Relaxed structures: Fm-3m CaF2(111) on P213 RuSi(100)

5 cells of CaF2(111) on 3 of RuSi(100), with [1-21] along [011]; the film is strained by +4.0% and +0.0% in the plane and −1.9% along its normal. The learned potential PET-MAD placed the film on the substrate, for up to three pairs of terminations. DFT then relaxed up to 6 Å on each side of the interface, with the rest of the substrate held and the rest of the film rigid, and the same atoms of each slab alone.

The interface (30 Ca, 60 F, 60 Ru and 60 Si atoms), relaxed in r2SCAN+rVV10:
210
Lattice="4.7012 4.7012 0 -9.4023 4.7012 0 0 0 53.76" pbc="T T F"
Ru 0.489 2.013 6.512
Si -1.817 2.802 6.543
Ru -4.212 6.714 6.512
Ru 0.489 6.714 6.512
Si -6.518 7.503 6.543
Si -1.817 7.503 6.543
Si -4.279 4.338 7.239
Si 0.423 4.338 7.239
Si -4.279 9.039 7.239
Ru -6.551 5.182 7.394
Ru -1.85 5.182 7.394
Ru 2.851 5.182 7.394
Si -0.424 1.938 8.733
Ru -2.861 2.915 8.727
Ru 1.84 2.915 8.727
Si -5.126 6.639 8.733
Si -0.424 6.639 8.733
Ru -2.861 7.616 8.727
Si -7.449 5.135 9.607
Si -2.748 5.135 9.607
Si 1.954 5.135 9.607
Ru -5.251 4.15 9.746
Ru -0.55 4.15 9.746
Ru -5.251 8.851 9.746
Ru 0.548 1.786 10.965
Ru -4.153 6.488 10.965
Ru 0.548 6.488 10.965
Si -1.935 2.766 11.118
Si 2.766 2.766 11.118
Si -1.935 7.467 11.118
Si -4.288 4.288 11.938
Si 0.413 4.288 11.938
Si -4.288 8.99 11.938
Ru -6.487 5.266 12.09
Ru -1.786 5.266 12.09
Ru 2.915 5.266 12.09
Ru -2.915 2.915 13.311
Ru 1.786 2.915 13.311
Ru -2.915 7.616 13.311
Si -0.413 1.938 13.463
Si -5.114 6.639 13.463
Si -0.413 6.639 13.463
Si -7.465 5.114 14.288
Si -2.763 5.114 14.288
Si 1.938 5.114 14.288
Ru -5.266 4.136 14.44
Ru -0.565 4.136 14.44
Ru 4.136 4.136 14.44
Ru 0.565 1.786 15.661
Ru -4.136 6.487 15.661
Ru 0.565 6.487 15.661
Si -1.938 2.763 15.813
Si 2.763 2.763 15.813
Si -1.938 7.465 15.813
Si -4.288 4.288 16.639
Si 0.413 4.288 16.639
Si -4.288 8.99 16.639
Ru -6.487 5.266 16.791
Ru -1.786 5.266 16.791
Ru 2.915 5.266 16.791
Ru -2.915 2.915 18.012
Ru 1.786 2.915 18.012
Ru -2.915 7.616 18.012
Si -0.413 1.938 18.164
Si -5.114 6.639 18.164
Si -0.413 6.639 18.164
Si -7.465 5.114 18.99
Si -2.763 5.114 18.99
Si 1.938 5.114 18.99
Ru -5.266 4.136 19.142
Ru -0.565 4.136 19.142
Ru 4.136 4.136 19.142
Ru 0.565 1.786 20.363
Ru -4.136 6.487 20.363
Ru 0.565 6.487 20.363
Si -1.938 2.763 20.515
Si 2.763 2.763 20.515
Si -1.938 7.465 20.515
Si -4.288 4.288 21.34
Si 0.413 4.288 21.34
Si -4.288 8.99 21.34
Ru -6.487 5.266 21.492
Ru -1.786 5.266 21.492
Ru 2.915 5.266 21.492
Ru -2.915 2.915 22.713
Ru 1.786 2.915 22.713
Ru -2.915 7.616 22.713
Si -0.413 1.938 22.865
Si -5.114 6.639 22.865
Si -0.413 6.639 22.865
Si -7.47 5.105 23.695
Si -2.76 5.112 23.704
Si 1.923 5.123 23.693
Ru -5.251 4.127 23.813
Ru -5.258 8.828 23.826
Ru -0.567 4.151 23.863
Ru 0.54 1.793 25.036
Ru -4.127 6.462 25.052
Ru 0.541 6.519 25.057
Si -1.955 2.811 25.23
Si 2.752 2.766 25.162
Si -1.944 7.481 25.215
Ru -6.523 5.257 26.044
Si -4.3 4.26 26.082
Si 0.467 4.298 26.074
Ru 2.865 5.284 26.067
Si -4.304 8.989 26.07
Ru -1.751 5.293 26.246
Ru 1.882 2.81 27.354
Ru -2.843 2.892 27.429
Ru -2.928 7.549 27.391
Si -0.409 1.911 27.544
Si -5.15 6.663 27.593
Si -0.361 6.677 27.703
Si -7.653 5.17 28.164
Si 1.865 5.16 28.25
Si -3.087 5.253 28.294
Ru -0.322 4.195 28.363
Ru -5.311 4.345 28.37
Ru 4.149 4.361 28.385
F -2.419 5.509 29.951
F 0.358 3.027 30.304
F -5.012 8.469 30.516
F -5.841 4.647 30.621
F -3.068 1.936 30.901
Ca -6.563 6.9 31.046
Ca -0.94 1.31 31.089
Ca -2.84 7.899 31.068
Ca -3.762 4.005 31.238
Ca 0.122 5.061 31.277
F -8.152 5.435 31.804
F 2.202 4.272 31.909
F -4.244 6.268 31.862
F -0.814 7.068 31.882
F -1.583 3.745 31.98
F -0.91 1.329 33.392
F -6.493 6.891 33.391
F -2.818 7.946 33.418
F -3.803 4.076 33.49
F 0.101 5.078 33.566
Ca -1.528 3.495 34.224
Ca 2.263 4.426 34.207
Ca -8.104 5.386 34.176
Ca -4.357 6.317 34.182
Ca -0.634 7.243 34.217
F 0.686 2.838 34.942
F -2.191 5.683 34.936
F -4.985 8.514 34.943
F -3.066 1.932 34.971
F -5.939 4.746 34.964
F -1.498 3.516 36.52
F 2.262 4.456 36.52
F -8.08 5.396 36.52
F -4.319 6.337 36.52
F -0.558 7.277 36.52
Ca -3.071 1.943 37.27
Ca 0.69 2.883 37.27
Ca -5.892 4.764 37.27
Ca -2.131 5.704 37.27
Ca -4.952 8.524 37.27
F -0.882 1.31 38.02
F -3.702 4.131 38.02
F 0.059 5.071 38.02
F -6.523 6.951 38.02
F -2.762 7.892 38.02
F -3.066 1.949 39.595
F 0.695 2.889 39.595
F -5.886 4.77 39.595
F -2.125 5.71 39.595
F -4.946 8.53 39.595
Ca -0.877 1.316 40.345
Ca -3.698 4.137 40.345
Ca 0.063 5.077 40.345
Ca -6.519 6.957 40.345
Ca -2.758 7.898 40.345
F -1.508 3.504 41.095
F 2.252 4.444 41.095
F -8.09 5.384 41.095
F -4.329 6.325 41.095
F -0.568 7.265 41.095
F -0.851 1.339 42.671
F -3.672 4.16 42.671
F 0.089 5.1 42.671
F -6.493 6.981 42.671
F -2.732 7.921 42.671
Ca -1.482 3.533 43.424
Ca 2.279 4.473 43.424
Ca -8.064 5.414 43.424
Ca -4.303 6.354 43.424
Ca -0.542 7.294 43.424
F -3.05 1.96 44.18
F 0.711 2.9 44.18
F -5.871 4.78 44.18
F -2.11 5.721 44.18
F -4.931 8.541 44.18
F -5.213 2.617 45.724
F -1.452 3.557 45.724
F 2.309 4.497 45.724
F -8.034 5.438 45.724
F -4.273 6.378 45.724
Ca -3.024 1.985 46.488
Ca 0.737 2.925 46.488
Ca -5.845 4.805 46.488
Ca -2.084 5.746 46.488
Ca -4.905 8.566 46.488
F -0.823 1.364 47.263
F -3.644 4.185 47.263
F 0.117 5.125 47.263
F -6.465 7.005 47.263
F -2.704 7.946 47.263

The strained slab of Fm-3m CaF2(111) alone (30 Ca and 60 F atoms), relaxed in r2SCAN+rVV10:
90
Lattice="4.7012 4.7012 0 -9.4023 4.7012 0 0 0 30.24" pbc="T T F"
F -3.066 1.871 6.667
F 0.692 2.811 6.663
F -5.886 4.689 6.665
F -2.124 5.626 6.663
F -4.947 8.452 6.665
Ca -0.866 1.252 7.44
Ca -3.688 4.072 7.439
Ca 0.074 5.012 7.44
Ca -6.508 6.894 7.44
Ca -2.747 7.833 7.44
F -1.497 3.44 8.204
F 2.26 4.378 8.204
F -8.08 5.32 8.205
F -4.319 6.261 8.204
F -0.561 7.197 8.205
F -0.84 1.276 9.748
F -3.662 4.096 9.747
F 0.1 5.039 9.748
F -6.481 6.919 9.749
F -2.72 7.859 9.748
Ca -1.471 3.469 10.504
Ca 2.288 4.409 10.504
Ca -8.053 5.348 10.504
Ca -4.292 6.289 10.504
Ca -0.531 7.229 10.504
F -3.041 1.9 11.258
F 0.72 2.837 11.258
F -5.862 4.719 11.257
F -2.101 5.659 11.259
F -4.922 8.48 11.257
F -1.446 3.495 12.833
F 2.315 4.436 12.833
F -8.027 5.376 12.833
F -4.266 6.316 12.833
F -0.505 7.256 12.833
Ca -3.018 1.922 13.584
Ca 0.743 2.863 13.584
Ca -5.839 4.743 13.584
Ca -2.078 5.683 13.584
Ca -4.898 8.504 13.584
F -0.829 1.29 14.334
F -3.649 4.11 14.334
F 0.112 5.051 14.334
F -6.47 6.931 14.334
F -2.709 7.871 14.334
F -3.013 1.928 15.909
F 0.748 2.869 15.909
F -5.833 4.749 15.909
F -2.072 5.689 15.909
F -4.893 8.51 15.909
Ca -0.824 1.296 16.659
Ca -3.645 4.116 16.659
Ca 0.116 5.056 16.659
Ca -6.465 6.937 16.659
Ca -2.705 7.877 16.659
F -1.456 3.483 17.409
F 2.305 4.424 17.409
F -8.037 5.364 17.409
F -4.276 6.304 17.409
F -0.515 7.244 17.409
F -0.799 1.319 18.984
F -3.619 4.14 18.984
F 0.142 5.08 18.984
F -6.44 6.96 18.984
F -2.679 7.9 18.984
Ca -1.429 3.513 19.738
Ca 2.332 4.453 19.738
Ca -8.011 5.393 19.738
Ca -4.25 6.333 19.738
Ca -0.489 7.274 19.738
F -2.997 1.939 20.494
F 0.764 2.879 20.494
F -5.818 4.76 20.494
F -2.057 5.7 20.494
F -4.878 8.521 20.494
F -5.16 2.596 22.038
F -1.399 3.537 22.038
F 2.362 4.477 22.038
F -7.981 5.417 22.038
F -4.22 6.357 22.038
Ca -2.971 1.964 22.802
Ca 0.79 2.904 22.802
Ca -5.792 4.785 22.802
Ca -2.031 5.725 22.802
Ca -4.852 8.546 22.802
F -0.77 1.343 23.577
F -3.591 4.164 23.577
F 0.17 5.104 23.577
F -6.412 6.985 23.577
F -2.651 7.925 23.577
